Relaxed point defects in RbLuO2 (R-3m)

Each is one defect in a periodic cell, named by the atoms that it adds and removes. Nearby atoms may have rearranged, and its site needn't be the most stable one. Unless it was free, the lattice is the bulk crystal's, which may come from another functional.

One O vacancy (Lu12O23Rb12, charge +2), loosely relaxed in r2SCAN:
47
Lattice="-6.8006 1.9632 -6.4877 -1.7001 -6.871 -6.4877 -8.5007 0.9816 6.4877" pbc="T T T"
Rb -8.502 -4.907 -12.954
O -10.133 -3.966 -10.756
Lu -8.49 -2.76 -9.868
O -5.134 -4.93 -8.622
O -10.149 -1.97 -8.618
O -6.839 -1.977 -8.623
Rb -13.599 -3.913 -6.518
Rb -8.482 -0.979 -6.52
Rb -10.219 -3.912 -6.426
Rb -6.783 -3.915 -6.406
O -6.789 -5.888 -4.361
O -11.903 -2.96 -4.372
O -8.495 -2.935 -4.359
O -5.103 -2.945 -4.354
O -10.237 -0.02 -4.412
O -15.366 -2.982 -4.295
O -6.801 0.085 -4.265
Lu -8.677 0.882 -3.369
Lu -4.93 0.897 -3.382
Lu -11.853 -4.912 -3.235
Lu -8.474 -4.893 -3.225
Lu -5.092 -4.918 -3.218
Lu -13.612 -1.968 -3.242
Lu -10.228 -2 -3.23
Lu -3.412 -1.965 -3.225
Lu -6.805 -1.948 -3.22
Lu -11.948 0.979 -3.231
O -10.2 -3.926 -2.113
O -6.782 -3.914 -2.109
O -11.921 -0.992 -2.129
O -1.7 -0.98 -2.137
O -8.513 -0.942 -2.125
O -5.083 -0.931 -2.127
O -10.175 1.934 -2.124
O -13.601 1.963 -2.112
Rb -11.918 -2.95 -0.029
Rb -8.489 -2.948 -0.03
Rb -5.093 -2.939 0
Rb -13.616 -0.01 -0.027
Rb -10.208 -0.004 -0.02
Rb -3.389 0.016 -0.034
Rb -6.8 -0.02 0.064
O -6.817 -1.956 2.116
O -10.208 -1.933 2.073
O -11.876 0.962 2.07
O -8.48 0.996 2.117
Lu -8.48 -0.936 3.254

One O vacancy (Lu12O23Rb12, charge +1, atomic moments summing to 0.4 μB), loosely relaxed in r2SCAN:
47
Lattice="-6.8006 1.9632 -6.4877 -1.7001 -6.871 -6.4877 -8.5007 0.9816 6.4877" pbc="T T T"
Rb -8.503 -4.907 -12.968
O -10.164 -3.948 -10.811
Lu -8.495 -2.85 -9.796
O -5.108 -4.919 -8.617
O -10.177 -1.956 -8.617
O -6.815 -1.962 -8.617
Rb -13.6 -3.916 -6.508
Rb -10.216 -3.917 -6.457
Rb -11.891 -0.974 -6.483
Rb -8.49 -0.988 -6.515
Rb -6.788 -3.92 -6.449
O -6.793 -5.888 -4.367
O -11.903 -2.949 -4.371
O -8.496 -2.938 -4.367
O -5.103 -2.945 -4.365
O -10.198 0.003 -4.386
O -15.339 -2.965 -4.334
O -6.803 0.045 -4.324
Lu -8.592 0.93 -3.306
Lu -5.017 0.941 -3.308
Lu -11.877 -4.908 -3.239
Lu -8.481 -4.896 -3.239
Lu -5.093 -4.914 -3.229
Lu -13.609 -1.966 -3.243
Lu -10.215 -1.982 -3.239
Lu -6.803 -1.95 -3.23
Lu -3.41 -1.967 -3.238
Lu -11.924 0.981 -3.238
O -10.2 -3.924 -2.12
O -6.787 -3.917 -2.113
O -11.91 -0.986 -2.122
O -8.513 -0.969 -2.124
O -5.083 -0.962 -2.129
O -1.702 -0.981 -2.132
O -10.196 1.948 -2.123
O -13.599 1.963 -2.12
Rb -11.909 -2.947 -0.021
Rb -8.492 -2.948 -0.019
Rb -13.608 -0.005 -0.021
Rb -10.205 -0.002 -0.006
Rb -6.802 -0.015 0.031
Rb -3.4 0.015 -0.027
O -10.2 -1.972 2.1
O -6.806 -1.96 2.117
O -11.91 0.989 2.101
O -8.49 0.99 2.12
Lu -8.49 -0.958 3.249

One Lu vacancy (Lu11O24Rb12, charge -3), loosely relaxed in r2SCAN:
47
Lattice="-6.8006 1.9632 -6.4877 -1.7001 -6.871 -6.4877 -8.5007 0.9816 6.4877" pbc="T T T"
O -10.166 -3.949 -10.844
Lu -8.502 -2.944 -9.737
O -8.496 -4.912 -8.582
O -5.136 -4.892 -8.622
O -10.151 -1.957 -8.594
O -6.8 -2.007 -8.625
Rb -13.634 -3.913 -6.576
Rb -3.488 -3.934 -6.469
Rb -5.147 -1.061 -6.467
Rb -11.796 -0.923 -6.45
Rb -8.451 -0.907 -6.516
Rb -6.876 -3.974 -6.366
Rb -10.165 -3.949 -6.407
O -6.544 -6.024 -4.491
O -8.484 -2.658 -4.492
O -15.3 -2.951 -4.401
O -11.9 -2.954 -4.434
O -5.105 -2.953 -4.365
O -6.799 0.035 -4.357
O -10.176 0.007 -4.332
Lu -11.822 -4.908 -3.276
Lu -13.591 -1.965 -3.263
Lu -5.178 -4.915 -3.217
Lu -10.167 -2.029 -3.244
Lu -6.839 -2.035 -3.215
Lu -3.399 -1.97 -3.246
Lu -11.935 1.035 -3.247
Lu -8.507 0.972 -3.232
Lu -5.094 0.97 -3.249
O -11.924 -0.999 -2.16
O -8.491 -0.988 -2.062
O -5.064 -0.95 -2.106
O -1.69 -0.982 -2.132
O -10.2 1.965 -2.062
O -10.454 -3.803 -2
O -6.547 -3.786 -1.959
O -13.616 1.671 -2.001
Rb -10.123 -5.849 -0.124
Rb -8.5 -2.989 -0.09
Rb -10.302 -0.065 -0.05
Rb -3.307 0 -0.025
Rb -6.798 0.035 0.085
O -8.755 0.831 1.955
O -10.234 -2.002 2.098
O -6.805 -1.968 2.053
O -11.944 0.964 2.099
Lu -8.454 -0.923 3.208

One interstitial O atom (Lu12O25Rb12, charge -2), loosely relaxed in r2SCAN:
49
Lattice="-6.8006 1.9632 -6.4877 -1.7001 -6.871 -6.4877 -8.5007 0.9816 6.4877" pbc="T T T"
Lu -8.51 -2.954 -9.752
O -5.1 -5.132 -8.722
O -6.994 -1.851 -8.725
O -8.528 -4.924 -8.622
O -10.201 -1.976 -8.563
O -5.096 -2.943 -7.261
Rb -10.23 -3.934 -6.496
Rb -8.436 -1.022 -6.514
Rb -7.024 -4.057 -6.399
Rb -13.587 -3.872 -6.41
Rb -11.896 -0.978 -6.412
O -15.377 -2.988 -4.37
O -11.847 -2.964 -4.353
O -10.157 0.024 -4.445
O -6.781 -5.876 -4.343
O -3.449 -5.921 -4.339
O -8.478 -2.935 -4.342
O -6.852 -0.026 -4.339
O -5.102 -2.947 -4.216
Lu -11.893 -4.912 -3.284
Lu -10.192 -1.966 -3.271
Lu -11.899 0.989 -3.271
Lu -5.112 0.979 -3.264
Lu -8.498 -4.907 -3.231
Lu -5.104 -4.902 -3.215
Lu -6.795 -1.969 -3.216
Lu -3.4 -1.963 -3.222
Lu -8.524 0.968 -3.234
Lu -13.595 -1.96 -2.787
O -11.695 -0.864 -2.225
O -10.168 -3.944 -2.132
O -6.823 -3.939 -2.059
O -8.495 -0.986 -2.077
O -5.111 -0.975 -2.074
O -1.678 -0.969 -2.105
O -10.202 1.97 -2.077
Rb -10.275 -0.042 -0.034
Rb -6.823 -0.021 -0.008
Rb -0.025 -0.013 -0.018
Rb -3.403 0.075 -0.024
Rb -11.677 -3.084 0.088
Rb -8.448 -2.959 0.078
Rb -13.609 0.263 0.088
O -10.231 -1.919 2.098
O -6.791 -1.906 2.134
O -11.879 0.935 2.099
O -8.475 0.997 2.058
Lu -8.502 -0.972 3.203
O -6.799 0.036 4.357

One interstitial O atom (Lu12O25Rb12, charge -1, atomic moments summing to 0.9 μB), loosely relaxed in r2SCAN:
49
Lattice="-6.8006 1.9632 -6.4877 -1.7001 -6.871 -6.4877 -8.5007 0.9816 6.4877" pbc="T T T"
O -10.25 -3.979 -10.802
Lu -8.524 -2.961 -9.707
O -5.142 -5.091 -8.652
O -6.979 -1.907 -8.652
O -8.523 -4.922 -8.574
O -10.231 -1.974 -8.57
Rb -10.195 -3.946 -6.477
Rb -6.754 -3.899 -6.46
Rb -8.504 -0.999 -6.492
Rb -13.578 -3.887 -6.447
Rb -11.907 -0.986 -6.438
Rb -3.162 -4.147 -6.342
Rb -5.174 -0.671 -6.345
O -6.802 -5.876 -4.377
O -8.491 -2.951 -4.376
O -10.19 0.007 -4.399
O -15.349 -2.972 -4.342
O -11.907 -2.949 -4.329
O -5.108 -2.949 -4.294
O -6.871 -0.017 -4.315
Lu -8.516 -4.916 -3.251
Lu -10.181 -1.983 -3.259
Lu -11.908 1.011 -3.26
Lu -11.926 -4.924 -3.244
Lu -5.116 -4.906 -3.216
Lu -6.807 -1.976 -3.215
Lu -3.414 -1.972 -3.228
Lu -8.536 0.961 -3.204
Lu -5.125 0.968 -3.22
Lu -13.607 -1.966 -3.087
O -11.704 -0.865 -2.203
O -10.181 -3.945 -2.13
O -6.829 -3.942 -2.084
O -8.503 -1.011 -2.077
O -5.124 -1.004 -2.082
O -1.699 -0.981 -2.091
O -10.228 1.976 -2.078
O -13.24 -1.76 -1.042
Rb -8.453 -2.944 0.041
Rb -10.291 -0.052 -0.008
Rb -6.814 0.015 0.01
Rb -3.417 0.007 -0.005
Rb -0.021 -0.013 -0.002
O -10.228 -1.95 2.125
O -11.904 0.951 2.123
O -8.513 0.975 2.095
O -6.808 -1.965 2.158
Lu -8.527 -0.994 3.244
O -6.807 0.027 4.358

One interstitial Rb atom (Lu12O24Rb13, charge +1), loosely relaxed in r2SCAN:
49
Lattice="-6.8006 1.9632 -6.4877 -1.7001 -6.871 -6.4877 -8.5007 0.9816 6.4877" pbc="T T T"
Lu -8.51 -2.962 -9.715
O -8.539 -4.932 -8.569
O -5.147 -4.915 -8.644
O -10.21 -1.964 -8.555
O -6.831 -2.002 -8.642
Rb -3.494 -4.547 -6.717
Rb -5.676 -0.761 -6.714
Rb -13.587 -3.984 -6.481
Rb -6.773 -3.912 -6.474
Rb -16.906 -3.866 -6.431
Rb -10.106 -3.746 -6.449
Rb -12.02 -1.05 -6.449
Rb -8.667 -0.97 -6.404
O -6.782 -5.885 -4.367
O -3.408 -5.916 -4.368
O -15.319 -2.955 -4.369
O -11.9 -2.958 -4.367
O -8.486 -2.933 -4.366
O -6.826 0.008 -4.368
O -5.09 -2.939 -4.322
O -10.232 -0.019 -4.349
Lu -11.89 -4.916 -3.285
Lu -13.621 -1.975 -3.26
Lu -8.488 0.989 -3.285
Lu -8.479 -4.898 -3.233
Lu -5.109 -4.899 -3.238
Lu -10.202 -1.969 -3.221
Lu -6.797 -1.975 -3.239
Lu -11.907 0.983 -3.219
Lu -5.118 0.981 -3.227
Lu -3.398 -1.963 -3.019
O -8.476 -1.006 -2.151
O -10.209 1.996 -2.151
O -10.18 -3.93 -2.131
O -6.805 -3.928 -2.1
O -11.917 -0.992 -2.105
O -5.104 -0.99 -2.069
O -13.595 1.981 -2.129
O -1.669 -0.963 -2.038
Rb -9.529 0.388 -0.249
Rb -8.545 -2.903 0.007
Rb -6.598 -0.01 0.037
Rb -3.477 -0.156 0.084
Rb -11.803 -0.933 0.563
O -6.811 -1.955 2.121
O -8.48 0.992 2.133
O -10.18 -1.979 2.206
O -11.903 1.004 2.204
Lu -8.502 -0.971 3.204

One interstitial Lu atom (Lu13O24Rb12, charge +3), loosely relaxed in r2SCAN:
49
Lattice="-6.8006 1.9632 -6.4877 -1.7001 -6.871 -6.4877 -8.5007 0.9816 6.4877" pbc="T T T"
Lu -8.54 -2.982 -9.762
O -5.148 -5.004 -8.718
O -6.907 -1.959 -8.716
O -8.498 -4.907 -8.647
O -10.197 -1.982 -8.58
Rb -3.496 -4.485 -6.769
Rb -5.63 -0.787 -6.771
Rb -13.59 -3.958 -6.522
Rb -16.929 -3.882 -6.463
Rb -6.793 -3.922 -6.517
Rb -10.131 -3.785 -6.467
Rb -12.013 -1.048 -6.376
Rb -8.656 -0.978 -6.358
O -4.905 -2.834 -4.515
O -6.77 -5.92 -4.35
O -3.412 -5.913 -4.395
O -15.296 -2.944 -4.385
O -6.825 0 -4.397
O -11.904 -2.892 -4.267
O -8.512 -2.905 -4.35
O -13.557 -0.03 -4.268
O -10.28 -0.045 -4.238
Lu -11.857 -4.913 -3.318
Lu -8.472 -4.892 -3.268
Lu -5.088 -4.915 -3.259
Lu -13.702 -2.021 -3.257
Lu -6.8 -1.95 -3.259
Lu -8.489 0.985 -3.288
Lu -5.151 0.963 -3.273
Lu -10.15 -1.993 -3.177
Lu -11.902 1.041 -3.176
Lu -3.375 -1.95 -2.801
O -10.185 -3.975 -2.165
O -6.749 -3.898 -2.187
O -8.416 -1.003 -2.156
O -10.174 2.044 -2.157
O -5.113 -0.972 -2.091
O -1.643 -0.949 -2.064
O -11.854 -0.956 -1.402
Rb -9.657 0.312 -0.262
Rb -8.521 -2.922 -0.032
Rb -6.641 -0.011 0.02
Rb -3.474 -0.137 0.129
Lu -11.868 -0.963 0.86
O -10.347 -1.851 1.99
O -11.876 0.798 1.989
O -8.476 0.995 2.087
Lu -8.483 -0.943 3.169
O -6.836 0.036 4.323

O in place of one Rb atom (Lu12O25Rb11, charge -1), loosely relaxed in r2SCAN:
48
Lattice="-6.8006 1.9632 -6.4877 -1.7001 -6.871 -6.4877 -8.5007 0.9816 6.4877" pbc="T T T"
O -10.205 -3.903 -10.771
Lu -8.486 -2.941 -9.717
O -8.487 -4.901 -8.563
O -5.065 -4.907 -8.555
O -10.216 -1.951 -8.586
O -6.79 -1.95 -8.563
Rb -10.201 -3.917 -6.461
Rb -6.77 -3.909 -6.458
Rb -11.893 -0.973 -6.472
Rb -8.456 -0.899 -6.453
Rb -5.21 -0.789 -6.486
Rb -13.718 -3.921 -6.44
O -6.772 -5.875 -4.378
O -5.125 -2.962 -4.378
O -8.478 -2.934 -4.37
O -10.159 0.014 -4.377
O -11.906 -2.963 -4.338
O -15.267 -2.931 -4.277
O -6.786 -0.022 -4.273
Lu -3.492 -2.017 -3.321
Lu -11.853 -4.871 -3.165
Lu -8.492 -4.912 -3.189
Lu -5.102 -4.933 -3.2
Lu -13.587 -1.955 -3.19
Lu -6.826 -1.96 -3.198
Lu -10.175 -1.937 -3.239
Lu -11.861 0.983 -3.246
Lu -8.465 1.001 -3.238
Lu -5.085 0.987 -3.223
O -10.154 -3.83 -2.162
O -13.45 1.969 -2.167
O -6.797 -3.928 -2.077
O -11.876 -0.971 -2.095
O -8.501 -0.978 -2.076
O -5.096 -1.005 -2.098
O -1.974 -1.038 -2.122
O -10.188 1.959 -2.08
Rb -11.809 -3.059 0.017
Rb -8.566 -3.064 0.046
Rb -10.22 -0.006 0.03
Rb -6.788 -0.012 0.03
Rb -3.243 0.018 0.059
O -11.898 0.987 2.145
O -10.189 -1.958 2.152
O -6.806 -1.963 2.154
O -8.517 0.972 2.178
Lu -8.453 -0.965 3.33
O -9.215 0.313 5.075

O in place of one Rb atom (Lu12O25Rb11, charge -3), loosely relaxed in r2SCAN:
48
Lattice="-6.8006 1.9632 -6.4877 -1.7001 -6.871 -6.4877 -8.5007 0.9816 6.4877" pbc="T T T"
O -10.272 -3.832 -10.659
Lu -8.499 -2.947 -9.719
O -8.504 -4.904 -8.566
O -5.05 -4.917 -8.584
O -10.215 -1.911 -8.575
O -6.788 -1.918 -8.593
Rb -3.286 -4.162 -6.48
Rb -13.905 -3.935 -6.474
Rb -10.217 -3.897 -6.512
Rb -6.733 -3.891 -6.472
Rb -11.889 -0.975 -6.485
Rb -8.403 -0.782 -6.51
Rb -5.348 -0.65 -6.464
O -7.1 1.592 -6.398
O -6.77 -5.865 -4.406
O -5.17 -2.986 -4.354
O -11.929 -2.924 -4.418
O -8.463 -2.944 -4.392
O -10.17 0.009 -4.415
O -15.244 -2.909 -4.194
O -6.757 -0.129 -4.113
Lu -8.437 1.01 -3.369
Lu -11.897 -4.92 -3.254
Lu -3.443 -1.98 -3.324
Lu -10.18 -1.945 -3.288
Lu -11.871 0.981 -3.299
Lu -8.527 -4.927 -3.244
Lu -5.135 -4.913 -3.178
Lu -6.82 -2.003 -3.157
Lu -13.575 -1.949 -3.204
Lu -5.102 0.984 -3.229
O -1.79 -1.019 -2.387
O -10.205 -3.864 -2.286
O -11.861 -0.964 -2.139
O -8.55 -1.01 -2.076
O -5.048 -1.021 -2.069
O -10.228 1.931 -2.102
O -6.851 -3.968 -2.034
Rb -8.679 -3.224 0.019
Rb -10.272 -0.027 -0.032
Rb -6.777 -0.033 -0.013
Rb -3.02 -0.029 -0.038
O -10.204 -2.023 2.076
O -6.802 -2.003 2.075
O -11.96 1.015 2.07
O -8.489 0.994 2.056
Lu -8.508 -0.956 3.27
O -6.723 -0.029 4.182

O in place of one Rb atom (Lu12O25Rb11, charge -2, atomic moments summing to 0.8 μB), loosely relaxed in r2SCAN:
48
Lattice="-6.8006 1.9632 -6.4877 -1.7001 -6.871 -6.4877 -8.5007 0.9816 6.4877" pbc="T T T"
O -10.247 -3.895 -10.698
Lu -8.503 -2.953 -9.711
O -5.065 -4.918 -8.59
O -10.211 -1.927 -8.577
O -6.794 -1.93 -8.595
O -8.506 -4.907 -8.547
Rb -3.303 -4.123 -6.486
Rb -13.889 -3.94 -6.481
Rb -10.23 -3.899 -6.493
Rb -6.755 -3.91 -6.476
Rb -8.393 -0.803 -6.503
Rb -5.255 -0.771 -6.486
O -6.968 1.673 -6.491
O -6.766 -5.877 -4.406
O -5.14 -2.968 -4.362
O -11.932 -2.929 -4.409
O -8.476 -2.928 -4.398
O -10.17 0.011 -4.392
O -15.275 -2.928 -4.227
O -6.8 -0.056 -4.197
Lu -11.903 -4.914 -3.268
Lu -8.524 -4.923 -3.261
Lu -10.197 -1.957 -3.279
Lu -3.423 -1.975 -3.288
Lu -11.889 0.979 -3.289
Lu -5.122 -4.916 -3.199
Lu -13.59 -1.954 -3.218
Lu -6.818 -1.98 -3.195
Lu -8.478 0.992 -3.247
Lu -5.11 0.984 -3.22
O -10.206 -3.886 -2.258
O -1.743 -1.002 -2.298
O -6.841 -3.95 -2.079
O -11.88 -0.972 -2.128
O -8.541 -1.011 -2.077
O -5.071 -1.009 -2.085
O -10.243 1.943 -2.085
Rb -8.641 -3.161 0.015
Rb -5.1 -2.945 0
Rb -10.26 -0.022 -0.013
Rb -6.779 -0.034 -0.003
Rb -3.099 -0.016 -0.02
O -10.213 -2.011 2.089
O -6.804 -2.001 2.076
O -11.951 0.998 2.092
O -8.501 0.985 2.058
Lu -8.509 -0.974 3.232
O -6.756 -0.025 4.206

O in place of one Lu atom (Lu11O25Rb12, charge +1, atomic moments summing to 1.7 μB), loosely relaxed in r2SCAN:
48
Lattice="-6.8006 1.9632 -6.4877 -1.7001 -6.871 -6.4877 -8.5007 0.9816 6.4877" pbc="T T T"
O -10.169 -3.95 -10.841
Lu -8.535 -3.003 -9.724
O -8.502 -4.923 -8.598
O -5.104 -4.911 -8.61
O -10.165 -1.963 -8.611
O -6.79 -1.975 -8.588
Rb -13.609 -3.891 -6.52
Rb -11.825 -0.952 -6.462
Rb -8.486 -0.92 -6.507
Rb -10.171 -3.926 -6.447
Rb -6.862 -3.948 -6.4
Rb -3.498 -3.87 -6.41
Rb -5.123 -0.947 -6.447
O -6.507 -6.021 -4.517
O -11.894 -2.973 -4.369
O -15.29 -2.943 -4.356
O -5.118 -2.916 -4.374
O -8.511 -2.672 -4.447
O -10.192 0.011 -4.359
O -6.791 0.029 -4.363
O -8.876 -5.575 -3.276
Lu -11.826 0.969 -3.336
Lu -5.104 0.974 -3.252
Lu -11.947 -4.857 -3.169
Lu -5.122 -4.9 -3.225
Lu -13.584 -1.96 -3.249
Lu -10.179 -1.991 -3.229
Lu -6.823 -1.99 -3.227
Lu -3.432 -1.963 -3.247
Lu -8.49 0.965 -3.227
O -1.654 -0.998 -2.186
O -8.502 -0.977 -2.08
O -5.07 -0.956 -2.121
O -11.931 -0.909 -2.117
O -10.234 1.953 -2.104
O -10.481 -3.758 -1.96
O -6.556 -3.795 -2.005
Rb -8.486 -3.002 -0.088
Rb -3.289 -0.007 -0.065
Rb -10.172 -5.828 -0.029
Rb -10.189 -0.007 -0.048
Rb -6.748 -0.004 0.008
O -10.213 -1.988 2.081
O -6.821 -1.955 2.129
O -11.87 0.991 2.104
O -8.271 0.961 2.307
Lu -8.61 -1.179 3.212
O -6.935 0.193 4.135

O in place of one Lu atom (Lu11O25Rb12, charge -1, atomic moments summing to 1.7 μB), loosely relaxed in r2SCAN:
48
Lattice="-6.8006 1.9632 -6.4877 -1.7001 -6.871 -6.4877 -8.5007 0.9816 6.4877" pbc="T T T"
O -10.142 -3.927 -10.831
Lu -8.484 -2.945 -9.721
O -8.47 -4.893 -8.57
O -5.075 -4.884 -8.609
O -6.765 -1.958 -8.607
O -10.124 -1.941 -8.58
Rb -13.589 -3.893 -6.528
Rb -10.142 -3.895 -6.454
Rb -8.435 -0.885 -6.499
Rb -6.852 -3.958 -6.359
Rb -3.471 -3.914 -6.39
Rb -5.123 -1.05 -6.39
Rb -11.793 -0.923 -6.445
O -6.504 -6.017 -4.475
O -8.461 -2.631 -4.471
O -11.865 -2.958 -4.392
O -15.268 -2.93 -4.369
O -5.079 -2.934 -4.344
O -10.155 0.023 -4.334
O -6.771 0.044 -4.341
O -9.581 -5.535 -3.756
Lu -10.142 -1.97 -3.264
Lu -13.568 -1.947 -3.258
Lu -11.873 1.03 -3.266
Lu -11.906 -4.853 -3.21
Lu -5.127 -4.889 -3.186
Lu -6.794 -1.997 -3.182
Lu -3.377 -1.953 -3.223
Lu -8.475 0.995 -3.221
Lu -5.088 0.992 -3.234
O -11.893 -0.978 -2.166
O -8.479 -0.973 -2.06
O -5.041 -0.932 -2.092
O -1.634 -0.947 -2.149
O -10.181 1.975 -2.061
O -6.539 -3.779 -1.968
O -13.576 1.638 -1.954
O -10.47 -3.742 -1.949
Rb -10.095 -5.832 -0.068
Rb -10.325 -0.073 -0.121
Rb -8.462 -2.956 -0.041
Rb -6.74 0.033 0.033
Rb -3.279 0.004 -0.012
O -8.818 0.793 1.788
O -10.187 -1.972 2.129
O -6.792 -1.928 2.093
O -11.898 0.994 2.13
Lu -8.454 -1.023 3.277

O in place of one Lu atom (Lu11O25Rb12, charge -3), loosely relaxed in r2SCAN:
48
Lattice="-6.8006 1.9632 -6.4877 -1.7001 -6.871 -6.4877 -8.5007 0.9816 6.4877" pbc="T T T"
O -10.13 -3.943 -10.829
Lu -8.481 -2.938 -9.723
O -8.471 -4.901 -8.557
O -5.083 -4.895 -8.625
O -6.77 -1.975 -8.622
O -10.12 -1.95 -8.562
Rb -13.596 -3.927 -6.545
Rb -8.433 -0.884 -6.499
Rb -3.525 -3.954 -6.409
Rb -10.136 -3.945 -6.398
Rb -5.176 -1.098 -6.41
Rb -11.779 -0.923 -6.437
Rb -6.871 -3.981 -6.318
O -6.474 -6.018 -4.485
O -8.437 -2.617 -4.482
O -11.866 -2.966 -4.424
O -15.276 -2.943 -4.386
O -5.085 -2.949 -4.319
O -10.145 0.02 -4.329
O -6.77 0.048 -4.339
Lu -13.572 -1.957 -3.255
Lu -11.795 -4.867 -3.234
Lu -5.145 -4.911 -3.184
Lu -10.134 -2.017 -3.243
Lu -6.813 -2.021 -3.18
Lu -3.363 -1.954 -3.244
Lu -11.907 1.048 -3.242
Lu -8.478 0.983 -3.227
Lu -5.075 0.977 -3.234
O -11.916 -1.003 -2.217
O -1.642 -0.962 -2.146
O -5.036 -0.938 -2.073
O -8.475 -0.97 -2.046
O -10.167 1.962 -2.046
O -6.528 -3.785 -1.94
O -10.481 -3.712 -1.919
O -13.545 1.593 -1.916
Rb -10.452 -0.154 -0.193
Rb -10.07 -5.828 -0.132
Rb -8.486 -2.959 -0.06
Rb -3.271 -0.007 -0.013
Rb -6.779 0.048 0.091
O -9.025 0.673 1.637
O -10.225 -2.015 2.12
O -6.79 -1.941 2.062
O -11.95 0.967 2.12
O -8.002 1.246 2.569
Lu -8.401 -0.928 3.252

O in place of one Lu atom (Lu11O25Rb12, charge -5), loosely relaxed in r2SCAN:
48
Lattice="-6.8006 1.9632 -6.4877 -1.7001 -6.871 -6.4877 -8.5007 0.9816 6.4877" pbc="T T T"
O -10.083 -3.959 -10.848
Lu -8.427 -2.995 -9.681
O -8.445 -4.957 -8.55
O -5.118 -4.896 -8.557
O -6.771 -2.07 -8.491
O -10.106 -2.048 -8.54
Rb -13.936 -3.724 -6.802
Rb -3.427 -3.947 -6.464
Rb -9.913 -3.901 -6.416
Rb -11.748 -1.099 -6.354
Rb -4.979 -1 -6.354
Rb -8.38 -0.944 -6.433
Rb -6.772 -3.971 -6.323
O -12.071 -4.706 -5.685
O -6.489 -6.036 -4.485
O -8.389 -2.652 -4.396
O -13.545 -0.065 -4.379
O -15.244 -2.958 -4.329
O -5.04 -2.98 -4.339
O -10.1 0.004 -4.331
O -6.72 0.033 -4.346
O -11.783 -2.688 -4.17
Lu -11.799 -4.914 -3.672
Lu -5.104 -4.951 -3.198
Lu -6.75 -2.015 -3.161
Lu -5.033 0.948 -3.171
Lu -11.86 0.995 -3.219
Lu -8.449 0.961 -3.214
Lu -13.51 -1.974 -3.145
Lu -10.07 -2.037 -3.115
Lu -3.337 -2.039 -3.125
O -10.138 1.937 -2.167
O -1.646 -1.109 -2.07
O -6.456 -3.763 -1.983
O -5.039 -0.986 -1.971
O -11.86 -0.945 -2.02
O -8.359 -0.939 -2.007
O -13.569 1.583 -1.981
O -10.308 -3.784 -1.928
Rb -10.193 -5.84 -0.184
Rb -8.444 -2.905 0.025
Rb -10.16 -0.142 0.009
Rb -3.256 -0.027 -0.04
Rb -6.722 0.025 0.163
O -8.489 0.684 2.097
O -10.194 -2.08 2.169
O -12.007 0.789 2.316
Lu -8.415 -0.995 3.303

O in place of one Lu atom (Lu11O25Rb12, charge -2, atomic moments summing to 0.9 μB), loosely relaxed in r2SCAN:
48
Lattice="-6.8006 1.9632 -6.4877 -1.7001 -6.871 -6.4877 -8.5007 0.9816 6.4877" pbc="T T T"
O -10.145 -3.94 -10.832
Lu -8.485 -2.948 -9.724
O -8.475 -4.906 -8.567
O -5.081 -4.898 -8.625
O -10.128 -1.955 -8.572
O -6.772 -1.972 -8.625
Rb -13.598 -3.921 -6.541
Rb -8.437 -0.891 -6.508
Rb -10.147 -3.93 -6.43
Rb -3.513 -3.941 -6.395
Rb -5.159 -1.089 -6.394
Rb -11.788 -0.929 -6.44
Rb -6.866 -3.976 -6.344
O -6.502 -6.024 -4.481
O -8.458 -2.638 -4.479
O -11.869 -2.963 -4.416
O -15.277 -2.946 -4.381
O -5.087 -2.948 -4.323
O -10.156 0.015 -4.332
O -6.774 0.036 -4.342
O -9.646 -5.591 -3.895
Lu -13.578 -1.962 -3.259
Lu -10.14 -2 -3.255
Lu -11.894 1.036 -3.256
Lu -11.844 -4.858 -3.229
Lu -5.14 -4.902 -3.178
Lu -6.806 -2.019 -3.175
Lu -3.368 -1.957 -3.234
Lu -8.479 0.982 -3.229
Lu -5.082 0.975 -3.234
O -11.911 -0.999 -2.194
O -1.631 -0.955 -2.153
O -8.481 -0.976 -2.056
O -5.046 -0.945 -2.083
O -10.176 1.961 -2.058
O -6.539 -3.789 -1.951
O -10.494 -3.712 -1.931
O -13.553 1.582 -1.93
Rb -10.409 -0.13 -0.169
Rb -10.083 -5.834 -0.117
Rb -8.483 -2.965 -0.055
Rb -3.278 -0.008 -0.021
Rb -6.767 0.029 0.058
O -8.959 0.706 1.696
O -10.209 -2 2.127
O -6.79 -1.946 2.071
O -11.925 0.974 2.128
Lu -8.42 -0.978 3.258

O in place of one Lu atom (Lu11O25Rb12, charge -4, atomic moments summing to 0.9 μB), loosely relaxed in r2SCAN:
48
Lattice="-6.8006 1.9632 -6.4877 -1.7001 -6.871 -6.4877 -8.5007 0.9816 6.4877" pbc="T T T"
O -10.091 -3.968 -10.827
Lu -8.417 -3.005 -9.68
O -5.032 -4.947 -8.621
O -8.409 -4.962 -8.547
O -10.081 -2.055 -8.533
O -6.738 -2.094 -8.533
Rb -14.02 -3.7 -6.978
Rb -3.407 -3.932 -6.458
Rb -8.399 -0.958 -6.452
Rb -9.959 -3.966 -6.359
Rb -11.738 -1.074 -6.382
Rb -5.068 -1.069 -6.403
Rb -6.772 -4.006 -6.325
O -12.26 -4.367 -5.363
O -6.481 -6.06 -4.46
O -15.234 -2.962 -4.36
O -8.372 -2.66 -4.41
O -13.535 -0.081 -4.4
O -5.031 -3 -4.343
O -10.077 -0.009 -4.298
O -6.725 0.041 -4.346
O -11.696 -2.705 -4.229
Lu -11.738 -4.936 -3.369
Lu -5.089 -4.954 -3.202
Lu -13.507 -1.996 -3.199
Lu -6.725 -2.009 -3.179
Lu -3.334 -2.044 -3.157
Lu -4.997 0.931 -3.235
Lu -11.852 0.964 -3.232
Lu -8.429 0.964 -3.19
Lu -10.02 -2.033 -3.109
O -1.63 -1.05 -2.092
O -10.147 1.942 -2.09
O -10.327 -3.855 -1.954
O -6.435 -3.739 -1.994
O -11.832 -1.002 -2.046
O -8.371 -0.951 -1.988
O -5.005 -0.976 -2.012
O -13.579 1.535 -2.011
Rb -8.485 -2.868 0.041
Rb -3.27 -0.037 -0.018
Rb -10.267 0.09 0.038
Rb -6.704 -0.004 0.133
O -8.562 0.71 2.043
O -10.182 -2.076 2.155
O -11.995 0.735 2.215
Lu -8.415 -0.998 3.258
Rb -8.513 0.987 6.428
